Relaxed crystal structures

Y3Ir2Si3 (Cmcm), relaxed in r2SCAN:
{"group": "Cmcm", "cell": {"a": 4.187, "b": 10.666, "c": 13.626}, "sites": [["Y", "4c", 0, 0.1443, 0.25], ["Y", "8f", 0, 0.4225, 0.1152], ["Ir", "8f", 0, 0.2867, 0.5813], ["Si", "4c", 0, 0.8337, 0.25], ["Si", "8f", 0, 0.1129, 0.0387]]}

Y3Ag2Al3 (Cmcm), relaxed in r2SCAN:
{"group": "Cmcm", "cell": {"a": 4.496, "b": 10.738, "c": 14.856}, "sites": [["Y", "4c", 0, 0.1376, 0.25], ["Y", "8f", 0, 0.4114, 0.11], ["Ag", "8f", 0, 0.2956, 0.5994], ["Al", "4c", 0, 0.8454, 0.25], ["Al", "8f", 0, 0.1128, 0.038]]}

Y3Au2Ga3 (Cmcm), relaxed in r2SCAN:
{"group": "Cmcm", "cell": {"a": 4.405, "b": 10.592, "c": 14.683}, "sites": [["Y", "4c", 0, 0.1357, 0.25], ["Y", "8f", 0, 0.4061, 0.1087], ["Au", "8f", 0, 0.3026, 0.6047], ["Ga", "4c", 0, 0.8489, 0.25], ["Ga", "8f", 0, 0.1114, 0.036]]}

Y3Zn2Al3 (Cmcm), relaxed in r2SCAN:
{"group": "Cmcm", "cell": {"a": 4.405, "b": 10.65, "c": 14.679}, "sites": [["Y", "4c", 0, 0.133, 0.25], ["Y", "8f", 0, 0.411, 0.1118], ["Zn", "8f", 0, 0.2948, 0.5999], ["Al", "4c", 0, 0.8388, 0.25], ["Al", "8f", 0, 0.1156, 0.038]]}

Y3Pd2Ge3 (Cmcm), relaxed in r2SCAN:
{"group": "Cmcm", "cell": {"a": 4.319, "b": 10.513, "c": 14.407}, "sites": [["Y", "4c", 0, 0.1336, 0.25], ["Y", "8f", 0, 0.4073, 0.1082], ["Pd", "8f", 0, 0.3015, 0.6012], ["Ge", "4c", 0, 0.8423, 0.25], ["Ge", "8f", 0, 0.11, 0.0387]]}
